Relaxed structures from a DFT study of interstitial O near the interface of amorphous HfO2 on amorphous InGaZnO4

They can include metastable forms and reference structures, such as a clean host or a free molecule. Learned potentials proposed many of the starting structures, and made any amorphous part.

A periodic cell (Ga20Hf40In20O160Zn20), relaxed in r2SCAN:
260
Lattice="11 0 0 0 11 0 0 0 26.3517" pbc="T T T"
O 7.901 1.001 0.036
O 6.085 8.361 0.068
In 1.736 9.288 0.24
O 4.407 5.692 0.437
O 5.186 0.069 0.466
Ga 0.882 4.326 0.721
O 3.46 8.248 0.674
In 9.533 2.147 0.885
O 10.375 5.577 0.878
Zn 5.243 2.006 1.005
O 0.213 7.949 1.112
O 7.625 9.754 1.512
Zn 6.992 7.491 1.587
O 7.191 5.411 1.685
In 4.849 9.559 1.824
In 9.7 9.567 1.846
O 0.754 10.284 1.839
In 1.889 1.032 1.912
Zn 7.276 0.58 2.042
O 0.776 2.844 1.997
O 1.852 5.371 1.974
O 3.668 2.143 2.198
Ga 9.002 5.5 2.235
In 3.651 6.59 2.215
O 6.65 2.415 2.34
O 8.801 7.45 2.288
Ga 0.659 6.766 2.471
O 9.271 0.823 2.615
O 9.232 3.647 2.644
O 5.378 7.744 2.772
O 3.204 10.434 2.834
Zn 2.948 3.758 2.904
Zn 6.191 4.202 2.907
O 1.987 7.827 3.127
O 5.85 10.862 3.381
O 4.5 4.881 3.455
O 10.462 5.927 3.635
Ga 1.606 9.614 3.576
Zn 4.229 0.923 3.718
Zn 8.131 2.456 3.849
In 0.105 3.844 3.795
O 10.341 9.299 3.913
O 1.22 0.632 4.081
O 7.667 6.015 4.527
In 9.131 7.617 4.507
In 10.184 0.391 4.577
O 1.994 4.023 4.585
In 5.801 7.225 4.758
Ga 6.838 10.411 4.838
O 3.687 6.853 4.932
O 6.743 3.314 4.996
O 7.307 8.687 4.972
O 8.157 0.728 5.203
O 10.191 2.644 5.194
O 3.721 1.743 5.375
O 2.06 9.455 5.432
In 3.646 4.843 5.546
Ga 7.252 4.837 5.882
In 2.004 0.649 6.086
Zn 5.399 2.204 6.055
Ga 3.002 8.036 6.117
O 5.955 0.131 6.304
O 5.633 5.638 6.313
O 9.92 7.54 6.46
O 10.952 10.761 6.471
O 4.755 8.517 6.698
Zn 0.394 8.817 6.763
Ga 10.613 3.078 6.942
Ga 7.702 1.025 7.075
O 0.056 4.794 7.41
O 8.317 4.929 7.386
O 1.82 7.446 7.377
Ga 4.861 10.191 7.464
O 0.981 1.95 7.6
O 3.267 4.508 7.561
Ga 9.747 6.127 7.576
O 6.435 2.307 7.677
Zn 5.546 7.003 7.718
O 3.12 10.758 7.708
O 9.16 2.204 7.754
O 8.426 10.613 8.011
Zn 1.725 5.629 8.074
In 10.369 0.401 8.4
O 7.167 7.326 8.687
O 0.589 9.562 8.81
In 7.763 3.508 8.917
O 5.724 10.486 9.029
Zn 1.982 2.316 9.177
Ga 4.172 4.58 9.247
O 4.453 6.495 9.217
O 10.224 6.702 9.315
In 7.514 9.257 9.259
Ga 2.358 10.055 9.271
Zn 5.429 1.431 9.473
O 3.889 2.735 9.593
O 6.056 4.539 9.997
Ga 10.865 8.368 10.043
O 2.354 5.434 10.08
O 3.61 8.971 10.055
O 2.104 0.525 10.292
O 10.075 0.938 10.347
O 7.116 2.01 10.259
In 6.262 6.666 10.549
Ga 3.103 7.184 10.514
O 8.968 4.011 10.603
O 9.244 9.065 10.568
Ga 9.567 5.742 10.771
O 1.287 2.823 10.942
O 1.35 7.942 11.053
O 6.439 8.815 11.078
Ga 4.882 9.877 11.185
O 4.963 0.715 11.331
In 8.322 0.758 11.345
Zn 0.596 0.635 11.553
In 3.308 1.912 11.629
Ga 1.629 4.485 11.608
O 8.121 6.493 11.606
Zn 6.724 3.417 11.676
O 4.471 6.792 11.83
O 10.948 5.305 11.907
O 3.366 3.993 12.233
In 9.825 3.317 12.503
In 8.541 8.499 12.511
O 0.208 9.965 12.553
O 7.865 2.248 12.866
Ga 4.376 5.327 12.888
O 4.257 9.502 12.903
O 7.9 10.539 12.918
Ga 1.017 8.361 12.952
O 10.638 1.53 13.099
O 6.115 4.595 13.13
O 2.474 1.087 13.346
O 1.987 6.749 13.42
O 10.342 7.543 13.391
O 0.949 3.919 13.623
Zn 7.651 5.858 13.684
Zn 5.577 8.474 13.725
O 7.227 7.689 13.868
Zn 10.167 10.724 13.929
O 9.226 4.719 13.977
Hf 0.192 5.8 14.144
Zn 3.219 10.45 14.193
Hf 7.21 0.973 14.51
Hf 1.21 2.12 14.528
O 4.242 5.581 14.73
O 1.849 8.93 14.731
O 5.421 2.188 14.796
Hf 5.558 4.149 15.308
Hf 3.026 7.257 15.257
O 8.758 10.843 15.28
O 0.46 0.332 15.527
O 4.75 8.313 15.493
O 10.562 2.732 15.674
O 5.954 10.863 15.728
O 8.047 2.326 15.754
O 1.645 5.803 15.759
O 2.54 2.637 15.946
O 7.143 5.175 15.893
O 10.18 5.956 15.95
Hf 9.137 4.209 16.101
O 3.165 10.899 16.096
Hf 9.694 1.111 16.509
Hf 4.512 1.34 16.519
Hf 1.3 9.8 16.703
O 7.648 7.923 16.827
O 4.879 3.61 17.043
Hf 6.029 9.118 16.966
O 10.858 8.236 17.096
O 2.462 7.875 17.154
Hf 0.647 6.383 17.419
O 0.076 4.212 17.565
Hf 1.936 3.329 17.733
O 10.325 10.586 17.764
O 8.511 4.599 17.941
O 5.883 1.376 18.032
Hf 6.996 6.132 17.959
O 5.279 7.451 17.981
Hf 9.085 8.732 18.077
O 9.284 1.917 18.319
O 7.588 10.111 18.284
O 3.438 2.045 18.367
O 2.108 10.227 18.426
O 2.234 5.192 18.598
O 4.948 9.94 18.574
O 0.963 2.002 18.863
Hf 3.585 8.42 18.995
Hf 5.273 3.107 19.112
Hf 9.966 3.687 19.233
O 5.986 4.995 19.191
O 8.252 7.154 19.176
O 10.645 6.042 19.291
Hf 6.328 0.187 19.714
Hf 9.88 0.392 19.661
O 1.674 7.743 19.696
Hf 2.6 0.731 19.768
O 10.052 9.091 19.891
O 6.881 2.383 20.185
O 4.608 1.208 20.437
Hf 1.424 5.777 20.389
O 8.721 4.656 20.495
O 4.259 7.446 20.645
O 3.049 9.83 20.634
O 8.195 0.004 20.717
O 0.624 0.15 20.717
O 0.485 4.033 20.743
O 9.762 2.15 20.783
O 4.282 3.828 20.782
Hf 9.29 6.545 20.899
Hf 0.827 9.075 21.042
O 2.341 2.005 21.413
O 6.031 9.866 21.456
Hf 7.571 3.49 21.693
Hf 4.605 5.671 21.701
O 0.155 7.013 21.736
O 7.982 7.765 21.821
Hf 0.448 2.247 21.881
O 6.532 5.211 22.126
O 2.513 5.867 22.061
Hf 4.176 2.289 22.322
Hf 4.214 9.192 22.273
Hf 7.964 9.717 22.324
O 10.123 9.523 22.548
O 2.11 8.641 22.618
O 4.049 0.178 22.847
O 8.951 5.562 22.843
O 6.194 2.415 22.889
O 5.097 7.344 23.106
O 4.162 4.256 23.238
O 8.73 2.862 23.251
O 0.641 0.797 23.462
O 0.43 3.382 23.541
Hf 7.262 6.686 23.525
Hf 1.521 6.944 23.493
O 8.531 0.087 23.95
O 7.301 8.721 24.06
O 3.295 2.084 24.308
Hf 9.702 4.374 24.35
Hf 10.413 10.402 24.354
O 3.984 9.228 24.517
O 6.134 0.275 24.564
Hf 7.338 1.952 24.565
O 0.076 5.996 24.603
O 2.949 6.317 24.724
Hf 4.136 0.208 24.882
O 5.907 5.779 24.851
O 0.615 8.599 24.887
Hf 1.221 2.029 25.016
Hf 4.021 4.306 25.21
O 8.481 6.315 25.237
Hf 4.598 7.376 25.324
O 8.258 3.557 25.623
O 5.586 3.039 25.742
Hf 7.284 9.979 25.756
O 10.796 0.78 25.913
O 10.761 3.315 25.933
Hf 10.139 7.249 25.871
O 9.306 9.233 25.886
O 2.277 3.657 26.029
O 2.387 0.355 26.115
Zn 6.876 4.803 26.236

A periodic cell (Ga40Hf80In40O321Zn40), relaxed in HSE06:
521
Lattice="11 11 0 -11 11 0 0 0 26.3517" pbc="T T T"
O -3.101 12.046 0.04
O -4.939 8.41 0.088
O 6.054 8.406 0.112
O 7.877 12.055 0.057
In -9.286 9.321 0.246
In 1.716 9.323 0.232
O 4.362 5.729 0.432
O 4.355 16.731 0.437
O -5.826 11.097 0.481
O 5.182 11.082 0.473
Ga 0.871 4.335 0.727
O -7.571 8.285 0.67
O 3.428 8.282 0.664
Ga 0.867 15.335 0.72
In -1.471 2.151 0.895
O -0.604 5.615 0.88
In -1.454 13.138 0.894
O -0.613 16.606 0.882
Zn -5.779 13.035 1.013
Zn 5.235 13.021 1.004
O 0.194 7.982 1.111
O 0.187 18.977 1.129
O -3.334 9.778 1.5
O 7.659 9.785 1.52
Zn -4.02 7.498 1.583
Zn 6.97 7.478 1.591
O -3.811 5.423 1.685
O -3.816 16.41 1.69
In -6.166 9.569 1.809
In 4.839 9.562 1.814
O 0.748 10.298 1.848
In -1.294 9.552 1.86
O -10.261 10.299 1.856
In -9.12 12.041 1.921
In 1.889 12.035 1.917
In -1.302 20.542 1.868
O 0.783 2.854 2.006
O 1.845 5.375 1.981
Zn -3.733 11.592 2.038
O 0.781 13.845 1.994
O 1.841 16.375 1.976
Zn 7.271 11.593 2.07
Ga -1.996 5.517 2.22
In 3.633 6.604 2.201
O -7.355 13.148 2.213
O 3.652 13.143 2.2
Ga -2.001 16.506 2.221
In 3.632 17.608 2.211
O -2.213 7.453 2.304
O -2.224 18.444 2.31
Ga 0.645 6.771 2.45
O -4.377 13.418 2.361
O 6.618 13.42 2.367
Ga 0.643 17.767 2.462
O -1.758 3.674 2.628
O -1.741 11.868 2.644
O -1.757 14.662 2.63
O 9.252 11.89 2.662
O 5.35 7.748 2.777
O -5.643 7.755 2.767
O -7.799 10.44 2.824
O 3.208 10.437 2.822
Zn 2.944 3.775 2.91
Zn 2.946 14.773 2.887
Zn -4.806 15.209 2.931
Zn 6.198 15.215 2.912
O 1.978 7.826 3.109
O 1.974 18.829 3.113
O -5.142 10.845 3.376
O 5.858 10.842 3.396
O 4.497 4.892 3.467
O 4.499 15.885 3.45
O -0.535 5.933 3.627
Ga -9.374 9.618 3.568
Ga 1.634 9.613 3.568
O -0.541 16.926 3.631
Zn -6.763 11.922 3.711
Zn 4.242 11.925 3.705
In 0.104 3.858 3.795
Zn -2.847 13.448 3.832
Zn 8.16 13.456 3.838
In 0.107 14.851 3.787
O -0.693 9.297 3.916
O -0.711 20.299 3.924
O -9.782 11.607 4.098
O 1.231 11.604 4.092
O -3.334 6.001 4.527
In -1.88 7.605 4.509
O -3.344 16.997 4.535
In -1.892 18.601 4.515
O 1.99 4.025 4.596
In -0.798 11.376 4.581
In 10.191 11.374 4.594
O 1.995 15.018 4.575
In -5.202 7.204 4.735
In 5.79 7.19 4.743
Ga -4.147 10.389 4.823
Ga 6.843 10.381 4.85
O 3.685 6.848 4.947
O 3.686 17.845 4.917
O 7.281 8.649 4.981
O -3.705 8.66 4.965
O -4.225 14.29 5.013
O 6.784 14.285 5.024
O -0.789 2.642 5.191
O -2.814 11.678 5.221
O 8.178 11.67 5.239
O -0.778 13.634 5.185
O -8.947 9.431 5.421
O 2.065 9.43 5.425
O -7.26 12.697 5.395
O 3.753 12.694 5.393
In 3.64 15.847 5.523
In 3.629 4.852 5.551
Ga -3.738 4.827 5.883
Ga -3.745 15.821 5.891
Ga -7.996 8.021 6.105
Ga 3.009 8.027 6.133
In -8.983 11.617 6.086
In 2.03 11.616 6.081
Zn -5.566 13.164 6.056
Zn 5.441 13.162 6.06
O -5.359 5.63 6.284
O -5.02 11.103 6.289
O 5.983 11.088 6.331
O -5.365 16.622 6.306
O -1.077 7.499 6.453
O -0.029 10.738 6.474
O -1.082 18.501 6.455
O -0.041 21.745 6.493
O -6.243 8.486 6.673
O 4.754 8.483 6.725
Zn 0.395 8.786 6.748
Zn 0.39 19.791 6.756
Ga -0.36 3.042 6.941
Ga -0.355 14.042 6.933
Ga -3.263 11.977 7.077
Ga 7.742 11.978 7.09
O 0.077 4.756 7.418
O -2.668 4.898 7.387
O 1.823 7.414 7.374
Ga -6.121 10.156 7.43
O 0.07 15.758 7.411
O -2.675 15.903 7.393
O 1.825 18.414 7.354
Ga 4.881 10.153 7.475
O 3.298 15.478 7.528
O 1.005 1.916 7.602
O 3.3 4.498 7.569
Ga -1.229 6.085 7.571
O 1.012 12.916 7.592
Ga -1.233 17.088 7.573
Zn -5.443 6.985 7.703
Zn 5.549 6.97 7.729
O -7.864 10.706 7.686
O 3.138 10.712 7.695
O -4.518 13.254 7.684
O 6.477 13.251 7.698
O -1.803 2.169 7.767
O -1.801 13.175 7.757
Zn 1.748 5.598 8.091
O -2.538 10.605 8.068
O 8.454 10.596 8.076
Zn 1.755 16.592 8.052
In -0.591 11.373 8.398
In 10.396 11.377 8.432
O -3.831 7.3 8.692
O 7.172 7.306 8.698
O 0.613 9.529 8.816
O 0.603 20.525 8.823
In -3.205 3.471 8.918
In -3.207 14.462 8.905
O -5.231 10.423 8.973
O 5.743 10.429 9.045
Zn 2.043 2.256 9.161
Ga -8.615 9.999 9.248
Zn 2.033 13.256 9.167
Ga 4.21 15.544 9.216
O 4.478 17.438 9.186
Ga 4.205 4.532 9.262
O 4.5 6.439 9.256
O -0.752 6.649 9.317
In -3.466 9.213 9.255
In 7.553 9.211 9.277
Ga 2.381 10.004 9.255
O -0.765 17.658 9.32
Zn -5.509 12.338 9.472
Zn 5.492 12.403 9.458
O -7.046 13.674 9.562
O 3.935 13.705 9.564
Ga -0.096 8.313 10.029
O -7.367 8.899 10.004
O 3.632 8.91 10.018
O -4.887 15.506 9.989
O 6.103 15.501 9.97
Ga -0.101 19.317 10.049
O 2.404 5.382 10.108
O 2.382 16.378 10.062
O -8.852 11.469 10.268
O 2.183 11.481 10.276
O -0.841 11.933 10.343
O -3.848 12.975 10.275
O 7.163 12.985 10.286
O 10.086 11.904 10.389
In -4.705 6.617 10.54
In 6.317 6.624 10.549
Ga 3.154 7.132 10.537
O -1.716 9.013 10.545
Ga 3.137 18.12 10.494
O -2.006 3.966 10.607
O -2.032 14.969 10.633
O -1.719 20.012 10.587
Ga -1.391 5.691 10.78
Ga -1.394 16.694 10.779
O 1.367 2.747 10.946
O 1.387 7.882 11.045
O 1.359 13.76 10.956
O -4.519 8.788 11.08
O 6.474 8.793 11.088
Ga 4.904 9.854 11.113
O 1.385 18.886 11.051
Ga -6.137 9.75 11.212
O -6.005 11.582 11.31
In -2.609 11.731 11.282
O 5.029 11.683 11.314
In 8.318 11.71 11.366
Zn -10.356 11.628 11.546
Zn 0.675 11.624 11.55
Ga 1.701 4.401 11.635
O -2.846 6.435 11.599
In -7.608 12.839 11.573
In 3.389 12.879 11.592
Ga 1.705 15.428 11.603
O -2.833 17.451 11.61
Zn -4.158 14.448 11.661
Zn 6.766 14.4 11.691
O -6.494 6.687 11.761
O -0.009 5.206 11.893
O 4.541 6.733 11.866
O 0.002 16.224 11.888
O 3.488 3.917 12.159
O 3.444 14.944 12.213
In -1.155 3.263 12.476
In -2.435 8.452 12.47
In -1.078 14.297 12.498
In -2.398 19.46 12.53
O 0.353 9.972 12.562
O 0.323 20.97 12.571
O -6.854 9.258 12.846
O 4.239 9.429 12.8
Ga 4.468 5.225 12.887
Ga 1.051 8.325 12.932
O -2.757 10.547 12.899
O -3.031 13.217 12.851
O 7.912 13.193 12.894
Ga 4.437 16.286 12.893
Ga 1.089 19.345 12.948
O 8.097 10.523 12.992
O 6.154 15.558 13.145
O -0.241 1.581 13.181
O -0.232 12.572 13.178
O -4.8 15.55 13.158
O -0.613 7.495 13.32
O -8.359 12.059 13.333
O 2.637 12.051 13.338
O -0.592 18.515 13.35
O 2.008 6.712 13.44
Zn 5.541 8.3 13.518
O 2.029 17.734 13.456
O 1.147 3.926 13.594
O 1.097 14.917 13.622
Zn -3.278 5.841 13.728
Zn -3.243 16.835 13.734
O -3.729 7.694 13.838
O 7.246 7.672 13.835
Zn -5.346 8.601 13.84
Zn -0.787 10.725 13.875
Zn 10.262 10.73 13.933
O -1.62 4.633 13.982
O -1.617 15.662 13.996
Hf 0.216 5.748 14.114
Zn 3.245 10.339 14.137
Hf 0.256 16.772 14.141
Zn -7.671 10.392 14.161
Hf 1.398 2.13 14.468
O -5.162 10.673 14.497
Hf -3.584 12.062 14.48
Hf 1.395 13.115 14.483
Hf 7.398 11.985 14.617
O 4.262 5.531 14.712
O 1.845 8.859 14.744
O 4.287 16.602 14.723
O 1.866 19.889 14.777
O -5.363 13.289 15.1
O 5.621 13.275 15.081
Hf 2.988 7.15 15.259
O 4.719 8.223 15.343
O -2.123 10.941 15.312
Hf 3.036 18.23 15.292
O 8.931 10.889 15.367
Hf -5.321 15.263 15.409
Hf 5.648 15.256 15.4
O -10.377 11.333 15.508
O 0.601 11.312 15.519
O -3.651 5.149 15.648
O -6.236 8.296 15.574
O 6.06 10.844 15.719
O -2.592 13.424 15.697
O 8.408 13.356 15.713
O -3.662 16.251 15.711
O 1.643 5.689 15.818
O 1.671 16.748 15.817
O 0.049 2.801 15.936
O -0.796 6.01 15.908
O -4.943 10.879 15.921
O 2.835 13.624 15.872
O -8.172 13.686 15.858
O -0.778 17.03 15.923
O 0.067 13.782 15.963
O 3.299 10.756 16.053
O -7.729 10.868 16.066
Hf -1.806 4.266 16.174
Hf -1.815 15.3 16.192
Hf -1.088 12.162 16.537
Hf 4.499 12.264 16.525
Hf -1.039 1.15 16.561
Hf -6.57 12.37 16.561
Hf 1.299 9.734 16.682
Hf -9.695 9.765 16.714
Hf 5.852 9.045 16.791
O 7.521 8.037 16.942
O -3.457 7.75 16.969
O 2.405 7.863 17.135
O -0.198 8.257 17.123
Hf -5.02 8.977 17.109
O -0.184 19.27 17.142
O 2.417 18.874 17.181
O -5.635 15.261 17.337
Hf 0.601 6.417 17.439
O 5.396 15.3 17.351
Hf 0.613 17.425 17.444
Hf 1.735 3.368 17.5
Hf 1.719 14.316 17.513
O -0.122 4.352 17.663
O -0.134 15.34 17.672
O -0.693 10.584 17.778
O 10.454 10.605 17.8
O 5.106 7.415 17.92
O -2.677 4.586 17.962
O 5.817 12.473 18.041
O -2.698 15.603 17.97
O -5.847 7.422 18.103
Hf -1.985 8.659 18.146
O -5.182 12.463 18.053
Hf -1.954 19.75 18.142
Hf -4.207 6.037 18.192
Hf -4.243 17.111 18.151
O -1.687 1.955 18.304
O -3.461 10.041 18.302
O -1.721 12.93 18.31
O -7.553 13.302 18.276
O 3.432 13.271 18.281
O -8.801 10.272 18.382
O 2.187 10.262 18.354
O 5.069 9.932 18.507
O 7.928 10.382 18.549
O 2.098 5.155 18.555
O -6.059 9.953 18.633
O 2.085 16.132 18.561
O 1.009 2.006 18.695
O 0.971 12.944 18.694
Hf 3.538 8.497 19.006
Hf -7.515 8.503 19.069
Hf -5.78 14.222 19.176
Hf 5.192 14.206 19.166
O -2.877 18.182 19.214
Hf -1.169 3.724 19.299
O -0.415 6.159 19.331
O -2.864 7.14 19.288
Hf -1.205 14.722 19.294
O -0.423 17.162 19.323
Hf -1.181 11.39 19.647
Hf 9.672 11.383 19.648
O -5.159 5.238 19.748
O 1.667 7.762 19.689
Hf -4.742 11.226 19.714
Hf 6.305 11.252 19.745
Hf -8.464 11.836 19.704
Hf 2.558 11.821 19.7
O -5.16 16.281 19.694
O 1.631 18.772 19.726
O -1.003 9.079 19.912
O -1.025 20.035 19.967
O -4.173 13.506 20.201
O 6.813 13.477 20.177
Hf 1.368 5.763 20.372
O -6.463 12.273 20.385
O 4.544 12.261 20.38
Hf 1.351 16.763 20.374
O -2.363 4.714 20.544
O -2.367 15.739 20.538
O 3.007 9.907 20.602
O -10.481 11.185 20.636
O 0.59 11.164 20.645
O 0.399 4.038 20.735
O -6.777 7.598 20.722
O 4.255 7.585 20.652
O -8.06 9.922 20.659
O -2.871 11.035 20.694
O 0.385 15.036 20.72
O -1.295 2.165 20.757
O -1.271 13.145 20.767
O -6.84 14.833 20.799
O 4.152 14.815 20.81
O 8.096 11.159 20.915
Hf -1.754 17.642 20.919
Hf -1.746 6.602 20.959
Hf 0.808 9.101 21.036
Hf 0.778 20.134 21.074
O 5.986 9.912 21.438
O -8.736 13.008 21.399
O 2.27 13.01 21.385
O -5.011 9.942 21.474
Hf 4.652 5.723 21.593
Hf 4.656 16.704 21.607
Hf -3.513 3.538 21.744
O 0.156 7.04 21.747
Hf -3.501 14.569 21.762
O 0.134 18.02 21.763
Hf 0.372 2.222 21.878
O -3.057 7.815 21.874
Hf 0.391 13.263 21.89
O -3.07 18.818 21.873
O 2.531 5.928 21.985
O 2.519 16.902 21.988
O -4.496 5.216 22.303
Hf -6.828 9.218 22.28
Hf 4.189 9.214 22.251
Hf -3.092 9.77 22.336
Hf -6.886 13.328 22.329
Hf 4.112 13.322 22.33
O -4.511 16.228 22.285
Hf 7.901 9.77 22.387
O -0.91 9.574 22.536
O 2.087 8.68 22.596
O 2.069 19.668 22.63
O -0.923 20.558 22.579
O 4.024 11.213 22.844
O -2.059 5.621 22.871
O -6.976 11.226 22.856
O -4.852 13.43 22.899
O 6.141 13.415 22.891
O -2.077 16.607 22.859
O -5.904 7.392 23.119
O 5.08 7.386 23.09
O -2.318 2.9 23.25
O 4.136 4.285 23.215
O -2.298 13.897 23.247
O 4.144 15.282 23.222
Hf 1.522 17.938 23.447
O 0.6 0.812 23.465
O 0.377 3.379 23.535
Hf 1.531 6.962 23.454
O 0.605 11.829 23.455
O 0.397 14.405 23.54
Hf -3.765 6.736 23.575
Hf -3.762 17.729 23.567
O -2.494 11.128 23.952
O 8.502 11.111 24.011
O -3.727 8.782 24.081
O 7.24 8.767 24.108
Hf -1.316 4.404 24.349
Hf -0.613 10.423 24.349
O -7.75 13.115 24.308
O 3.248 13.104 24.3
Hf 10.387 10.416 24.385
Hf -1.325 15.419 24.354
O -7.04 9.269 24.514
O 3.96 9.261 24.506
O 0.084 6.021 24.583
O -4.886 11.313 24.588
O 6.11 11.31 24.58
Hf -3.685 12.985 24.571
Hf 7.301 12.988 24.58
O 0.08 17.02 24.598
O 2.949 6.341 24.699
O 2.949 17.334 24.697
O -5.115 5.843 24.903
O 0.616 8.631 24.878
Hf -6.883 11.242 24.881
Hf 4.115 11.23 24.87
O -5.114 16.847 24.893
O 0.604 19.634 24.906
Hf 1.191 2.059 25.011
Hf 1.195 13.058 25.011
Hf 3.984 4.357 25.177
Hf 3.99 15.359 25.184
O -2.514 6.36 25.259
Hf -6.433 7.419 25.328
Hf 4.573 7.422 25.325
O -2.509 17.354 25.25
O -2.768 3.597 25.605
O -2.781 14.603 25.593
O 5.553 14.079 25.745
Hf -0.846 7.279 25.85
Hf -3.721 10.015 25.765
Hf 7.268 10.023 25.787
O -5.456 14.085 25.753
O -0.219 0.806 25.926
O -0.269 3.335 25.947
O -1.696 9.252 25.861
O -0.213 11.796 25.908
O -0.274 14.33 25.942
Hf -0.85 18.277 25.864
O -1.709 20.244 25.89
O 2.242 3.694 26.001
O 2.246 14.691 26.003
O -8.633 11.38 26.124
O 2.372 11.377 26.118
Zn -4.156 4.81 26.244
Zn -4.179 15.799 26.249
